Relaxed point defects in La4Te3S3 (Pmc21)

Each is one defect in a periodic cell, named by the atoms that it adds and removes. Nearby atoms may have rearranged, and its site needn't be the most stable one. Unless it was free, the lattice is the bulk crystal's, which may come from another functional.

One interstitial H atom (HLa24S18Te18, charge +1), loosely relaxed in r2SCAN+rVV10:
61
Lattice="0 11.5209 0 0 0 12.0704 12.6549 0 0" pbc="T T T"
H 2.182 9.309 0.046
La 2.105 4.742 0.108
La 6.318 4.765 0.092
La 10.546 4.766 0.099
Te 0.036 7.225 0.456
Te 4.172 7.225 0.458
Te 8.429 7.179 0.457
S 2.113 2.147 1.385
S 6.338 2.168 1.42
S 10.536 2.168 1.424
La 6.319 8.546 2.404
La 10.545 8.544 2.402
La 2.105 8.365 2.649
Te 0.067 10.894 2.729
Te 4.132 10.893 2.721
Te 8.424 10.95 2.761
Te 6.306 5.148 3.248
Te 2.106 5.103 3.291
Te 10.552 5.152 3.251
La 4.218 2.618 3.702
La 8.438 2.647 3.69
La 12.653 2.622 3.705
S 8.438 8.078 4.621
S 4.224 8.053 4.69
S 12.643 8.054 4.688
S 6.312 1.304 5.446
S 2.107 1.317 5.472
S 10.561 1.305 5.453
La 0.003 10.753 5.93
La 4.218 10.758 5.923
La 8.439 10.755 5.924
La 6.349 6.753 6.124
La 10.525 6.753 6.13
La 2.104 6.732 6.203
Te 4.226 4.332 6.497
Te 8.437 4.32 6.485
Te 12.643 4.328 6.504
S 2.112 9.346 7.436
S 6.333 9.347 7.44
S 10.535 9.349 7.446
La 2.111 2.964 8.439
La 6.333 2.965 8.439
La 10.54 2.965 8.448
Te 0.008 0.558 8.821
Te 4.227 0.562 8.811
Te 8.44 0.565 8.8
Te 6.366 6.345 9.287
Te 10.53 6.344 9.292
Te 2.127 6.367 9.318
La 4.309 8.838 9.623
La 12.572 8.83 9.627
La 8.437 8.884 9.736
S 8.431 3.437 10.685
S 4.22 3.461 10.663
S 12.642 3.461 10.665
S 2.111 10.28 11.192
S 6.325 10.197 11.487
S 10.555 10.197 11.486
La 4.306 0.836 11.974
La 8.437 0.757 11.965
La 12.568 0.837 11.983

One interstitial H atom (HLa48S36Te36, charge -1), relaxed in r2SCAN+rVV10:
121
Lattice="0 11.5209 -12.0704 0 11.5209 12.0704 12.6549 11.5209 0" pbc="T T T"
S 2.11 13.674 -10.657
La 10.547 20.056 -9.673
Te -0.001 10.946 -9.293
Te 6.355 16.642 -8.81
La 4.22 14.154 -8.372
La 12.653 25.675 -8.372
S 4.292 19.521 -7.433
S 8.442 19.592 -7.437
S 12.654 19.598 -7.438
S 2.111 12.835 -6.585
S 6.339 12.84 -6.587
S 10.537 24.361 -6.587
La 4.235 10.743 -6.124
La 8.391 22.264 -6.122
La 12.642 22.264 -6.123
La 2.107 18.295 -5.932
La 6.351 18.283 -5.924
La 10.547 18.302 -5.938
Te 4.219 15.862 -5.576
Te 8.453 15.854 -5.576
Te 12.651 27.385 -5.576
S 2.11 9.355 -4.615
S 6.316 20.858 -4.608
S 10.535 20.874 -4.612
La 2.109 14.472 -3.639
La 6.334 14.476 -3.638
La 10.559 14.464 -3.639
La 10.538 25.997 -3.639
Te 4.225 12.072 -3.257
Te 8.441 12.072 -3.252
Te 4.208 23.575 -3.286
Te 8.428 23.593 -3.253
Te 12.646 23.593 -3.257
Te 2.112 6.355 -2.776
Te 2.112 17.832 -2.776
Te 6.337 17.855 -2.77
Te 10.557 17.876 -2.773
Te 10.544 29.374 -2.769
La 0.002 8.858 -2.318
La 4.215 8.858 -2.317
La -0.001 20.367 -2.338
La 4.22 20.366 -2.339
La 8.429 20.381 -2.34
S 0.007 3.423 -1.407
S 4.221 14.94 -1.399
S 8.452 14.945 -1.402
S 8.415 26.465 -1.402
S 12.647 26.461 -1.4
S 2.11 10.214 -0.579
S 6.339 10.178 -0.574
S 10.552 10.171 -0.551
S 6.323 21.691 -0.55
S 10.538 21.701 -0.573
S 2.11 21.686 -0.535
La 0.009 0.75 -0.108
La -0.001 12.278 -0.097
La 4.222 12.278 -0.097
La 8.449 12.273 -0.09
La 4.211 23.793 -0.108
La 8.427 23.794 -0.09
La 2.106 4.749 0.109
La 2.106 16.233 0.101
La 6.336 16.242 0.095
La 10.565 16.257 0.098
La 6.304 27.778 0.097
La 10.532 27.763 0.095
Te 0.032 7.184 0.506
Te 4.181 7.183 0.507
Te 4.214 18.662 0.458
Te 8.437 18.671 0.455
Te 8.435 30.192 0.455
Te 12.653 30.185 0.458
S 2.111 13.662 1.425
S 6.348 13.677 1.41
S 10.561 13.666 1.41
S 6.314 25.188 1.41
S 10.528 25.197 1.41
La 6.329 8.521 2.405
La 10.544 20.042 2.406
La 2.109 20.061 2.39
La 6.325 20.056 2.396
La 2.109 8.656 2.617
Te 8.451 10.935 2.779
Te 4.316 10.966 2.752
Te 4.214 22.466 2.775
Te 8.418 22.457 2.779
Te 12.557 22.487 2.753
Te 2.112 5.129 3.28
Te 10.525 16.641 3.261
Te 2.111 16.67 3.259
Te 6.328 16.668 3.259
Te 10.551 28.188 3.259
La 8.423 14.144 3.7
La 4.223 14.153 3.716
La 8.45 25.666 3.699
La 12.649 25.673 3.717
S 12.578 19.523 4.638
S 4.214 19.598 4.631
S 8.427 19.592 4.632
H 2.109 9.948 4.72
S 6.312 12.838 5.477
S 2.111 12.917 5.479
S 10.563 24.358 5.477
La 0.152 10.67 5.878
La 4.067 10.67 5.878
La 8.484 22.265 5.948
La 2.106 18.301 6.132
La 6.321 18.303 6.132
La 10.518 18.283 6.147
Te 4.214 15.88 6.497
Te 8.415 15.855 6.495
Te 12.653 27.399 6.498
S 6.34 20.874 7.458
S 10.559 20.858 7.462
S 2.109 9.295 7.584
La 2.109 14.467 8.428
La 6.312 14.464 8.429
Te 0.008 12.055 8.786
Te 6.321 17.876 9.297
La 8.445 20.379 9.728
S 4.205 14.944 10.663
